Relaxed structures: P63/mmc V2AlC(0001) on Fm-3m ZrC(100)

15 cells of V2AlC(0001) on 10 of ZrC(100), with [25-70] along [01-2]; the film is strained by +3.3% and −0.6% in the plane and −0.8% along its normal. The learned potential PET-MAD placed the film on the substrate, for up to three pairs of terminations. DFT then relaxed up to 6 Å on each side of the interface, with the rest of the substrate held and the rest of the film rigid, and the same atoms of each slab alone.

The strained slab of P63/mmc V2AlC(0001) alone (30 Al, 30 C and 60 V atoms), relaxed in r2SCAN+rVV10:
120
Lattice="3.3272 9.9815 0 -9.9815 3.3272 0 0 0 24" pbc="T T F"
V -2.318 1.323 6.566
V -0.766 3.763 6.566
V -3.649 3.985 6.566
V -6.533 4.207 6.566
V -9.416 4.429 6.566
V 0.787 6.203 6.566
V -2.097 6.425 6.566
V -4.98 6.647 6.566
V -7.864 6.869 6.566
V 2.34 8.643 6.566
V -0.544 8.865 6.566
V -3.428 9.087 6.566
V -6.311 9.309 6.566
V -1.875 11.527 6.566
V -4.758 11.748 6.566
C -0.929 0.354 7.589
C 0.623 2.794 7.589
C -2.26 3.016 7.589
C -5.144 3.238 7.589
C -8.027 3.46 7.589
C -0.708 5.456 7.589
C -3.591 5.678 7.589
C -6.475 5.9 7.589
C 0.845 7.896 7.589
C -2.039 8.118 7.589
C -4.922 8.34 7.589
C -7.806 8.561 7.589
C -0.486 10.558 7.589
C -3.369 10.779 7.589
C -6.253 11.001 7.589
V -0.867 2.049 8.724
V -3.75 2.271 8.724
V -6.634 2.493 8.724
V 0.686 4.489 8.724
V -2.197 4.711 8.724
V -5.081 4.933 8.724
V -7.964 5.155 8.724
V 2.239 6.929 8.724
V -0.645 7.151 8.724
V -3.528 7.373 8.724
V -6.412 7.595 8.724
V 0.908 9.591 8.724
V -1.976 9.813 8.724
V -4.859 10.034 8.724
V -6.19 12.696 8.724
Al -2.364 1.3 10.875
Al -0.811 3.74 10.875
Al -3.695 3.962 10.875
Al -6.579 4.183 10.875
Al -9.462 4.405 10.875
Al 0.741 6.18 10.875
Al -2.142 6.401 10.875
Al -5.026 6.623 10.875
Al -7.91 6.845 10.875
Al 2.294 8.62 10.875
Al -0.59 8.841 10.875
Al -3.473 9.063 10.875
Al -6.357 9.285 10.875
Al -1.921 11.503 10.875
Al -4.804 11.725 10.875
V -0.872 2.048 13.014
V -3.756 2.27 13.014
V -6.639 2.492 13.014
V 0.681 4.488 13.014
V -2.203 4.71 13.014
V -5.086 4.932 13.014
V -7.97 5.154 13.014
V 2.233 6.928 13.014
V -0.65 7.15 13.014
V -3.534 7.372 13.014
V -6.417 7.594 13.014
V 0.902 9.59 13.014
V -1.981 9.812 13.014
V -4.865 10.034 13.014
V -6.196 12.695 13.014
C -0.942 0.351 14.127
C 0.611 2.791 14.127
C -2.272 3.013 14.127
C -5.156 3.235 14.127
C -8.04 3.456 14.127
C -0.72 5.453 14.127
C -3.603 5.675 14.127
C -6.487 5.896 14.127
C 0.833 7.893 14.127
C -2.051 8.114 14.127
C -4.934 8.336 14.127
C -7.818 8.558 14.127
C -0.498 10.554 14.127
C -3.381 10.776 14.127
C -6.265 10.998 14.127
V -2.34 1.313 15.235
V -0.788 3.753 15.235
V -3.671 3.975 15.235
V -6.555 4.197 15.235
V -9.438 4.418 15.235
V 0.765 6.193 15.235
V -2.119 6.415 15.235
V -5.002 6.637 15.235
V -7.886 6.858 15.235
V 2.317 8.633 15.235
V -0.566 8.855 15.235
V -3.45 9.076 15.235
V -6.333 9.298 15.235
V -1.897 11.516 15.235
V -4.78 11.738 15.235
Al -0.852 2.061 17.425
Al -3.735 2.282 17.425
Al -6.619 2.504 17.425
Al 0.701 4.5 17.425
Al -2.183 4.722 17.425
Al -5.066 4.944 17.425
Al -7.95 5.166 17.425
Al 2.254 6.94 17.425
Al -0.63 7.162 17.425
Al -3.514 7.384 17.425
Al -6.397 7.606 17.425
Al 0.923 9.602 17.425
Al -1.961 9.824 17.425
Al -4.844 10.046 17.425
Al -6.175 12.707 17.425
